Relaxed structures from a DFT study of one Ni atom on free-standing monolayer 1H-MoS2 with a 21.8° tilt boundary of pentagons and heptagons, with Mo-Mo bonds

They can include metastable forms and reference structures, such as a clean host or a free molecule. Learned potentials proposed many of the starting structures, and made any amorphous part.

A slab (Mo40NiS80, net moment 2 μB), relaxed in r2SCAN+rVV10:
121
Lattice="16.932 0 0 0 20.971 0 0 0 17" pbc="T T F"
S 13.278 9.449 6.83
S 13.278 11.522 6.83
S 3.64 1.44 6.868
S 12.122 1.447 6.884
S 9.016 2.287 6.89
S 6.104 3.309 6.943
S 11.47 4.428 6.946
S 8.451 5.473 6.923
S 5.449 6.46 6.93
S 2.385 7.424 6.914
S 10.851 7.432 6.894
S 4.816 9.436 6.856
S 1.888 10.485 6.943
S 10.366 10.485 6.912
S 4.816 11.534 6.857
S 2.385 13.547 6.914
S 10.851 13.538 6.894
S 5.449 14.511 6.93
S 8.451 15.498 6.923
S 11.47 16.542 6.946
S 6.104 17.661 6.943
S 9.016 18.684 6.89
S 3.64 19.531 6.868
S 12.122 19.523 6.884
S 6.585 0 6.961
S 0.535 2.315 6.986
S 14.559 3.351 6.963
S 2.981 4.42 6.959
S 16.921 5.474 6.967
S 13.934 6.515 6.961
S 7.873 8.708 6.972
S 16.357 8.691 6.981
S 7.873 12.263 6.972
S 16.357 12.28 6.981
S 13.934 14.455 6.961
S 16.921 15.496 6.967
S 2.981 16.551 6.959
S 14.559 17.62 6.963
S 0.535 18.655 6.986
S 15.075 0 7.082
Mo 4.687 0 8.484
Mo 13.127 0 8.504
Mo 1.973 1.195 8.528
Mo 10.393 1.158 8.475
Mo 7.261 1.822 8.47
Mo 4.28 3.098 8.485
Mo 12.741 3.111 8.5
Mo 1.17 4.098 8.529
Mo 9.63 4.08 8.48
Mo 6.676 5.078 8.479
Mo 15.13 5.111 8.515
Mo 3.622 6.117 8.502
Mo 12.081 6.142 8.494
Mo 0.604 7.211 8.517
Mo 9.067 7.206 8.483
Mo 6.081 8.184 8.488
Mo 14.59 8.261 8.506
Mo 3.002 9.068 8.503
Mo 11.464 9.076 8.492
Mo 0.109 10.485 8.509
Mo 8.621 10.485 8.485
Mo 3.002 11.903 8.503
Mo 11.464 11.895 8.492
Mo 14.59 12.709 8.506
Mo 6.081 12.787 8.488
Mo 0.604 13.759 8.517
Mo 9.067 13.765 8.483
Mo 12.081 14.828 8.494
Mo 3.622 14.853 8.502
Mo 6.676 15.893 8.479
Mo 15.13 15.86 8.515
Mo 1.17 16.873 8.529
Mo 9.63 16.891 8.48
Mo 4.28 17.873 8.485
Mo 12.742 17.859 8.5
Mo 7.261 19.148 8.47
Mo 1.973 19.775 8.528
Mo 10.392 19.813 8.475
Mo 15.666 1.91 8.568
Mo 15.666 19.061 8.568
Ni 0.104 0 9.648
S 6.602 0 9.983
S 6.118 3.307 10.009
S 11.452 4.431 10.036
S 8.449 5.47 10.036
S 5.468 6.457 10.047
S 13.916 6.521 10.049
S 7.877 8.706 9.996
S 16.35 8.697 10.041
S 7.877 12.264 9.996
S 16.35 12.273 10.041
S 13.916 14.449 10.049
S 5.468 14.514 10.047
S 8.449 15.501 10.036
S 11.452 16.54 10.036
S 6.118 17.664 10.009
S 14.931 0 10.13
S 3.681 1.454 10.11
S 12.081 1.45 10.1
S 9.008 2.283 10.055
S 14.529 3.373 10.078
S 3.015 4.417 10.054
S 16.913 5.485 10.079
S 2.399 7.426 10.101
S 10.84 7.432 10.084
S 4.83 9.436 10.131
S 1.895 10.485 10.068
S 10.358 10.485 10.065
S 4.83 11.534 10.131
S 2.399 13.544 10.101
S 10.84 13.539 10.084
S 16.913 15.486 10.079
S 3.015 16.553 10.054
S 14.53 17.597 10.078
S 9.008 18.688 10.055
S 3.681 19.516 10.11
S 12.081 19.52 10.1
S 0.54 2.27 10.158
S 13.264 9.449 10.17
S 13.264 11.522 10.17
S 0.54 18.7 10.158

A slab (Mo40NiS80), relaxed in r2SCAN+rVV10:
121
Lattice="16.932 0 0 0 20.971 0 0 0 17" pbc="T T F"
S 3.644 1.441 6.849
S 13.275 9.449 6.83
S 13.276 11.522 6.831
S 6.59 -0.001 6.947
S 12.121 1.449 6.867
S 9.016 2.291 6.877
S 6.104 3.313 6.931
S 14.556 3.354 6.949
S 2.98 4.422 6.949
S 11.468 4.432 6.935
S 8.45 5.477 6.916
S 5.447 6.463 6.925
S 2.382 7.426 6.911
S 10.849 7.435 6.891
S 4.813 9.436 6.856
S 1.887 10.486 6.944
S 10.364 10.486 6.913
S 4.815 11.534 6.858
S 2.384 13.545 6.914
S 10.85 13.536 6.893
S 5.449 14.507 6.929
S 8.45 15.494 6.918
S 11.469 16.538 6.938
S 6.105 17.657 6.934
S 9.016 18.679 6.879
S 3.644 19.528 6.851
S 12.122 19.52 6.868
S 0.533 2.318 6.971
S 16.919 5.477 6.958
S 13.932 6.518 6.955
S 7.87 8.711 6.973
S 16.355 8.693 6.98
S 7.872 12.262 6.974
S 16.355 12.279 6.981
S 13.933 14.453 6.958
S 16.92 15.494 6.962
S 2.981 16.548 6.952
S 14.558 17.616 6.951
S 0.534 18.651 6.973
S 15.073 -0.001 7.065
Mo 4.69 0 8.467
Mo 13.125 0 8.487
Mo 1.977 1.194 8.508
Mo 10.392 1.157 8.459
Mo 7.262 1.823 8.456
Mo 4.28 3.098 8.471
Mo 12.738 3.111 8.486
Mo 1.169 4.096 8.517
Mo 9.628 4.081 8.47
Mo 6.675 5.078 8.471
Mo 15.127 5.11 8.506
Mo 3.619 6.117 8.496
Mo 12.079 6.142 8.488
Mo 0.602 7.211 8.512
Mo 9.065 7.206 8.48
Mo 6.079 8.183 8.487
Mo 14.588 8.261 8.504
Mo 3 9.067 8.503
Mo 11.462 9.075 8.491
Mo 0.107 10.485 8.509
Mo 8.62 10.487 8.487
Mo 3.001 11.903 8.504
Mo 11.463 11.895 8.493
Mo 14.589 12.71 8.506
Mo 6.08 12.786 8.489
Mo 0.603 13.76 8.515
Mo 9.066 13.765 8.482
Mo 12.08 14.829 8.491
Mo 3.621 14.853 8.499
Mo 6.676 15.893 8.474
Mo 15.129 15.86 8.509
Mo 1.17 16.874 8.52
Mo 9.63 16.89 8.473
Mo 4.281 17.872 8.474
Mo 12.74 17.859 8.489
Mo 7.263 19.148 8.458
Mo 1.978 19.776 8.51
Mo 10.393 19.812 8.46
Mo 15.664 1.909 8.551
Mo 15.665 19.062 8.553
Ni 0.104 -0.001 9.622
S 6.604 0.001 9.968
S 9.008 2.281 10.041
S 6.116 3.304 9.998
S 3.013 4.412 10.044
S 11.451 4.428 10.026
S 8.448 5.467 10.029
S 5.465 6.453 10.043
S 13.915 6.518 10.043
S 7.874 8.705 9.996
S 16.348 8.695 10.039
S 7.876 12.266 9.998
S 16.349 12.275 10.04
S 5.466 14.516 10.045
S 13.916 14.453 10.046
S 8.449 15.504 10.032
S 11.452 16.543 10.029
S 3.015 16.558 10.047
S 6.117 17.667 10
S 9.009 18.691 10.043
S 14.93 0.001 10.113
S 12.079 1.449 10.084
S 3.681 1.452 10.094
S 0.541 2.265 10.14
S 14.527 3.369 10.064
S 16.911 5.48 10.07
S 2.397 7.423 10.098
S 10.838 7.429 10.081
S 4.827 9.434 10.131
S 1.893 10.485 10.069
S 10.358 10.485 10.067
S 4.829 11.533 10.132
S 2.398 13.547 10.1
S 10.84 13.541 10.083
S 16.912 15.49 10.073
S 14.528 17.601 10.067
S 0.542 18.706 10.142
S 3.683 19.52 10.096
S 12.081 19.522 10.086
S 13.263 9.448 10.169
S 13.264 11.521 10.17
